Relaxed structures from a DFT study of TiBr adsorbed on Al-terminated Al3Ti(110)

They can include metastable forms and reference structures, such as a clean host or a free molecule. Learned potentials proposed many of the starting structures, and made any amorphous part.

A slab (Al66BrTi19, net moment 0.7 μB), relaxed in rev-vdW-DF2 with the first 48 atoms held:
86
Lattice="10.842 0 0 -2.7105 12.9145 0 0 0 25" pbc="T T F"
Al 1.355 2.152 6
Al 4.066 2.152 6
Al 6.776 2.152 6
Al 9.487 2.152 6
Al -1.355 6.457 6
Al 1.355 6.457 6
Al 4.066 6.457 6
Al 6.776 6.457 6
Al -1.355 10.762 6
Al 1.355 10.762 6
Al 4.066 10.762 6
Al 6.776 10.762 6
Al 0 0 7.355
Ti 2.711 0 7.355
Al 5.421 0 7.355
Ti 8.132 0 7.355
Ti 0 4.305 7.355
Al 2.71 4.305 7.355
Ti 5.421 4.305 7.355
Al 8.132 4.305 7.355
Al 0 8.61 7.355
Ti 2.711 8.61 7.355
Al 5.421 8.61 7.355
Ti 8.131 8.61 7.355
Al 1.355 2.152 8.71
Al 4.066 2.152 8.71
Al 6.776 2.152 8.71
Al 9.487 2.152 8.71
Al -1.355 6.457 8.71
Al 1.355 6.457 8.71
Al 4.066 6.457 8.71
Al 6.776 6.457 8.71
Al -1.355 10.762 8.71
Al 1.355 10.762 8.71
Al 4.066 10.762 8.71
Al 6.776 10.762 8.71
Ti 0 0 10.066
Al 2.711 0 10.066
Ti 5.421 0 10.066
Al 8.132 0 10.066
Al 0 4.305 10.066
Ti 2.71 4.305 10.066
Al 5.421 4.305 10.066
Ti 8.132 4.305 10.066
Ti 0 8.61 10.066
Al 2.711 8.61 10.066
Ti 5.421 8.61 10.066
Al 8.131 8.61 10.066
Al 1.36 2.173 11.426
Al 4.068 2.152 11.405
Al 6.774 2.151 11.403
Al 9.481 2.172 11.424
Al -1.355 6.457 11.4
Al 1.355 6.459 11.406
Al 4.066 6.457 11.413
Al 6.776 6.455 11.406
Al -1.35 10.743 11.424
Al 6.771 10.741 11.425
Al 1.357 10.763 11.403
Al 4.063 10.763 11.405
Al 0 0 12.693
Ti 8.156 0.002 12.826
Ti -0.001 4.324 12.762
Ti 5.421 4.305 12.782
Ti 2.71 8.61 12.782
Ti 8.132 8.591 12.762
Ti -0.024 12.913 12.826
Al 5.421 0 12.964
Al 2.702 4.3 12.975
Al 8.139 4.298 12.975
Al -0.008 8.617 12.975
Al 5.429 8.614 12.974
Al 1.331 2.135 14.115
Al 9.513 2.136 14.112
Al 4.066 2.163 14.053
Al 6.772 2.164 14.052
Al -1.355 6.457 14.056
Al 1.36 6.457 14.061
Al 4.066 6.457 14.068
Al 6.771 6.458 14.061
Al -1.382 10.779 14.113
Al 1.359 10.751 14.052
Al 4.065 10.751 14.053
Al 6.8 10.779 14.115
Ti -0.001 0 15.323
Br 10.835 0.002 17.692

A slab (Al66BrTi19, net moment 1.2 μB), relaxed in rev-vdW-DF2 with the first 48 atoms held:
86
Lattice="10.842 0 0 -2.7105 12.9145 0 0 0 25" pbc="T T F"
Al 1.355 2.152 6
Al 4.066 2.152 6
Al 6.776 2.152 6
Al 9.487 2.152 6
Al -1.355 6.457 6
Al 1.355 6.457 6
Al 4.066 6.457 6
Al 6.776 6.457 6
Al -1.355 10.762 6
Al 1.355 10.762 6
Al 4.066 10.762 6
Al 6.776 10.762 6
Al 0 0 7.355
Ti 2.711 0 7.355
Al 5.421 0 7.355
Ti 8.132 0 7.355
Ti 0 4.305 7.355
Al 2.71 4.305 7.355
Ti 5.421 4.305 7.355
Al 8.132 4.305 7.355
Al 0 8.61 7.355
Ti 2.711 8.61 7.355
Al 5.421 8.61 7.355
Ti 8.131 8.61 7.355
Al 1.355 2.152 8.71
Al 4.066 2.152 8.71
Al 6.776 2.152 8.71
Al 9.487 2.152 8.71
Al -1.355 6.457 8.71
Al 1.355 6.457 8.71
Al 4.066 6.457 8.71
Al 6.776 6.457 8.71
Al -1.355 10.762 8.71
Al 1.355 10.762 8.71
Al 4.066 10.762 8.71
Al 6.776 10.762 8.71
Ti 0 0 10.066
Al 2.711 0 10.066
Ti 5.421 0 10.066
Al 8.132 0 10.066
Al 0 4.305 10.066
Ti 2.71 4.305 10.066
Al 5.421 4.305 10.066
Ti 8.132 4.305 10.066
Ti 0 8.61 10.066
Al 2.711 8.61 10.066
Ti 5.421 8.61 10.066
Al 8.131 8.61 10.066
Al 1.358 2.152 11.404
Al 4.071 2.154 11.409
Al 6.782 2.154 11.412
Al 9.49 2.152 11.405
Al -1.351 6.443 11.395
Al 6.771 6.437 11.391
Al 1.359 6.463 11.401
Al 4.061 6.453 11.395
Al -1.356 10.784 11.429
Al 1.359 10.757 11.403
Al 4.064 10.765 11.406
Al 6.778 10.775 11.415
Ti 8.118 8.578 12.701
Ti 2.729 0.01 12.773
Ti 0.01 4.306 12.777
Ti 5.429 4.324 12.791
Ti 2.711 8.613 12.787
Ti 5.438 12.905 12.788
Al 0.015 0.012 12.943
Al 5.414 8.596 12.934
Al 5.442 0.024 12.963
Al 2.717 4.292 12.958
Al 8.138 4.305 12.982
Al -0.011 8.644 12.992
Al 4.051 6.452 14.039
Al 1.369 2.148 14.061
Al 9.501 2.148 14.061
Al 4.085 2.165 14.065
Al 6.794 2.16 14.07
Al -1.302 6.4 14.058
Al 6.767 6.44 14.131
Al 1.378 6.461 14.053
Al 1.394 10.786 14.062
Al 4.084 10.762 14.06
Al 6.813 10.777 14.107
Al -1.294 10.888 14.159
Ti 8.315 8.637 15.184
Br 6.847 7.326 16.721

A slab (Al66BrTi19, net moment 1.2 μB), relaxed in rev-vdW-DF2 with the first 48 atoms held:
86
Lattice="10.842 0 0 -2.7105 12.9145 0 0 0 25" pbc="T T F"
Al 1.355 2.152 6
Al 4.066 2.152 6
Al 6.776 2.152 6
Al 9.487 2.152 6
Al -1.355 6.457 6
Al 1.355 6.457 6
Al 4.066 6.457 6
Al 6.776 6.457 6
Al -1.355 10.762 6
Al 1.355 10.762 6
Al 4.066 10.762 6
Al 6.776 10.762 6
Al 0 0 7.355
Ti 2.711 0 7.355
Al 5.421 0 7.355
Ti 8.132 0 7.355
Ti 0 4.305 7.355
Al 2.71 4.305 7.355
Ti 5.421 4.305 7.355
Al 8.132 4.305 7.355
Al 0 8.61 7.355
Ti 2.711 8.61 7.355
Al 5.421 8.61 7.355
Ti 8.131 8.61 7.355
Al 1.355 2.152 8.71
Al 4.066 2.152 8.71
Al 6.776 2.152 8.71
Al 9.487 2.152 8.71
Al -1.355 6.457 8.71
Al 1.355 6.457 8.71
Al 4.066 6.457 8.71
Al 6.776 6.457 8.71
Al -1.355 10.762 8.71
Al 1.355 10.762 8.71
Al 4.066 10.762 8.71
Al 6.776 10.762 8.71
Ti 0 0 10.066
Al 2.711 0 10.066
Ti 5.421 0 10.066
Al 8.132 0 10.066
Al 0 4.305 10.066
Ti 2.71 4.305 10.066
Al 5.421 4.305 10.066
Ti 8.132 4.305 10.066
Ti 0 8.61 10.066
Al 2.711 8.61 10.066
Ti 5.421 8.61 10.066
Al 8.131 8.61 10.066
Al 1.359 2.138 11.395
Al 6.772 2.148 11.395
Al 9.482 2.132 11.391
Al 4.069 2.158 11.401
Al -1.353 6.47 11.416
Al 1.355 6.48 11.429
Al 4.07 6.452 11.403
Al 6.775 6.46 11.406
Al -1.352 10.762 11.405
Al 1.358 10.762 11.404
Al 4.071 10.764 11.409
Al 6.782 10.764 11.412
Ti -0.013 4.273 12.701
Ti 2.72 0.002 12.777
Ti 8.14 0.019 12.791
Ti 5.422 4.308 12.787
Ti 2.729 8.619 12.773
Ti 8.149 8.601 12.788
Al 8.125 4.291 12.935
Al 0.015 8.622 12.942
Al 0.006 0 12.981
Al 2.7 4.34 12.992
Al 5.442 8.634 12.963
Al 2.718 12.902 12.959
Al 6.762 2.147 14.04
Al 1.408 2.095 14.057
Al 9.478 2.136 14.133
Al 4.089 2.156 14.053
Al -1.318 6.472 14.108
Al 4.105 6.481 14.062
Al 6.795 6.457 14.06
Al -1.341 10.757 14.061
Al 1.369 10.758 14.061
Al 4.085 10.775 14.065
Al 6.794 10.77 14.07
Al 1.417 6.584 14.159
Ti 0.184 4.332 15.185
Br 9.564 3.021 16.727

A slab (Al66BrTi19, net moment 1.2 μB), relaxed in rev-vdW-DF2 with the first 48 atoms held:
86
Lattice="10.842 0 0 -2.7105 12.9145 0 0 0 25" pbc="T T F"
Al 1.355 2.152 6
Al 4.066 2.152 6
Al 6.776 2.152 6
Al 9.487 2.152 6
Al -1.355 6.457 6
Al 1.355 6.457 6
Al 4.066 6.457 6
Al 6.776 6.457 6
Al -1.355 10.762 6
Al 1.355 10.762 6
Al 4.066 10.762 6
Al 6.776 10.762 6
Al 0 0 7.355
Ti 2.711 0 7.355
Al 5.421 0 7.355
Ti 8.132 0 7.355
Ti 0 4.305 7.355
Al 2.71 4.305 7.355
Ti 5.421 4.305 7.355
Al 8.132 4.305 7.355
Al 0 8.61 7.355
Ti 2.711 8.61 7.355
Al 5.421 8.61 7.355
Ti 8.131 8.61 7.355
Al 1.355 2.152 8.71
Al 4.066 2.152 8.71
Al 6.776 2.152 8.71
Al 9.487 2.152 8.71
Al -1.355 6.457 8.71
Al 1.355 6.457 8.71
Al 4.066 6.457 8.71
Al 6.776 6.457 8.71
Al -1.355 10.762 8.71
Al 1.355 10.762 8.71
Al 4.066 10.762 8.71
Al 6.776 10.762 8.71
Ti 0 0 10.066
Al 2.711 0 10.066
Ti 5.421 0 10.066
Al 8.132 0 10.066
Al 0 4.305 10.066
Ti 2.71 4.305 10.066
Al 5.421 4.305 10.066
Ti 8.132 4.305 10.066
Ti 0 8.61 10.066
Al 2.711 8.61 10.066
Ti 5.421 8.61 10.066
Al 8.131 8.61 10.066
Al 1.353 2.152 11.404
Al 4.063 2.152 11.405
Al 6.771 2.151 11.412
Al 9.481 2.151 11.409
Al 1.356 6.435 11.429
Al 4.064 6.445 11.416
Al 6.778 6.454 11.406
Al 9.483 6.463 11.403
Al -1.359 10.757 11.401
Al 1.351 10.777 11.395
Al 4.07 10.783 11.392
Al 6.781 10.766 11.395
Ti 2.724 8.641 12.702
Ti -0.018 4.295 12.773
Ti 5.404 4.314 12.788
Ti 8.13 8.606 12.787
Ti -0.01 12.913 12.777
Ti 5.413 12.895 12.791
Al 2.695 4.293 12.943
Al 5.428 8.623 12.934
Al 5.415 0 12.981
Al 10.835 0.012 12.959
Al 8.111 4.281 12.963
Al 0.011 8.575 12.992
Al 6.791 10.767 14.039
Al 6.759 2.144 14.07
Al 9.467 2.14 14.065
Al 1.342 2.157 14.061
Al 4.051 2.157 14.061
Al 4.029 6.442 14.107
Al 9.448 6.434 14.062
Al 6.758 6.457 14.06
Al -1.378 10.758 14.053
Al 1.302 10.82 14.057
Al 4.075 10.778 14.133
Al 1.294 6.331 14.157
Ti 2.527 8.582 15.185
Br 3.989 9.891 16.727

A slab (Al66BrTi19, net moment 1.2 μB), relaxed in rev-vdW-DF2 with the first 48 atoms held:
86
Lattice="10.842 0 0 -2.7105 12.9145 0 0 0 25" pbc="T T F"
Al 1.355 2.152 6
Al 4.066 2.152 6
Al 6.776 2.152 6
Al 9.487 2.152 6
Al -1.355 6.457 6
Al 1.355 6.457 6
Al 4.066 6.457 6
Al 6.776 6.457 6
Al -1.355 10.762 6
Al 1.355 10.762 6
Al 4.066 10.762 6
Al 6.776 10.762 6
Al 0 0 7.355
Ti 2.711 0 7.355
Al 5.421 0 7.355
Ti 8.132 0 7.355
Ti 0 4.305 7.355
Al 2.71 4.305 7.355
Ti 5.421 4.305 7.355
Al 8.132 4.305 7.355
Al 0 8.61 7.355
Ti 2.711 8.61 7.355
Al 5.421 8.61 7.355
Ti 8.131 8.61 7.355
Al 1.355 2.152 8.71
Al 4.066 2.152 8.71
Al 6.776 2.152 8.71
Al 9.487 2.152 8.71
Al -1.355 6.457 8.71
Al 1.355 6.457 8.71
Al 4.066 6.457 8.71
Al 6.776 6.457 8.71
Al -1.355 10.762 8.71
Al 1.355 10.762 8.71
Al 4.066 10.762 8.71
Al 6.776 10.762 8.71
Ti 0 0 10.066
Al 2.711 0 10.066
Ti 5.421 0 10.066
Al 8.132 0 10.066
Al 0 4.305 10.066
Ti 2.71 4.305 10.066
Al 5.421 4.305 10.066
Ti 8.132 4.305 10.066
Ti 0 8.61 10.066
Al 2.711 8.61 10.066
Ti 5.421 8.61 10.066
Al 8.131 8.61 10.066
Al 1.354 2.15 11.407
Al 4.068 2.14 11.415
Al 6.776 2.129 11.43
Al 9.491 2.159 11.403
Al -1.352 6.452 11.402
Al 1.35 6.461 11.395
Al 4.06 6.477 11.391
Al 6.779 6.472 11.395
Al -1.35 10.763 11.408
Al 1.359 10.76 11.409
Al 4.07 10.76 11.409
Al 6.781 10.762 11.405
Ti 5.408 4.336 12.701
Ti 2.728 0.009 12.789
Ti 0.001 4.301 12.789
Ti 2.718 8.59 12.792
Ti 8.143 8.609 12.777
Ti 5.44 12.904 12.772
Al 2.703 4.317 12.934
Al 2.727 12.898 12.945
Al 8.12 4.271 12.995
Al 0.009 8.624 12.961
Al 5.426 8.608 12.979
Al -2.691 12.894 12.958
Al 1.34 6.463 14.04
Al 4.104 2.135 14.106
Al 9.524 2.129 14.062
Al 1.375 2.152 14.062
Al -1.33 6.455 14.055
Al 4.057 6.473 14.135
Al 6.833 6.517 14.058
Al -1.335 10.761 14.067
Al 1.376 10.76 14.066
Al 4.078 10.76 14.067
Al 6.79 10.757 14.061
Al 6.837 2.024 14.16
Ti 5.609 4.279 15.183
Br 4.144 5.6 16.719
